Relaxed surfaces of CuTa2Te4 (C2/m)

Miller indices refer to the conventional cell with roughly a = 14.9 Å, b = 3.7 Å, c = 6.7 Å, beta = 114.7°. A slab's termination, or an adsorbate's site, needn't be the most stable one. Unless it was free, the lattice is the bulk crystal's, which may come from another functional.

A (20-1) slab (3 Cu, 6 Ta and 12 Te atoms), relaxed in r2SCAN with the first 7 atoms held:
21
Lattice="3.6749 0 0 1.8375 7.5394 0 0 0 30.7987" pbc="T T F"
Te 3.675 3.396 13.48
Te 1.837 6.824 13.977
Ta 1.837 1.334 14.285
Cu 1.837 4.648 15.399
Ta 3.675 0.422 16.513
Te 1.837 2.471 16.822
Te 3.675 5.899 17.319
Te 3.675 5.307 6.725
Te 3.675 1.621 8.018
Ta 1.837 3.711 8.206
Cu 1.837 6.527 8.173
Ta 3.675 3.122 10.456
Te 1.837 5.256 10.521
Te 1.837 1.159 11.398
Te 3.675 0.597 19.401
Te 1.837 4.039 20.278
Ta 3.675 6.174 20.343
Cu 1.837 2.768 22.626
Ta 1.837 5.585 22.593
Te 1.837 0.135 22.78
Te 3.675 3.988 24.073
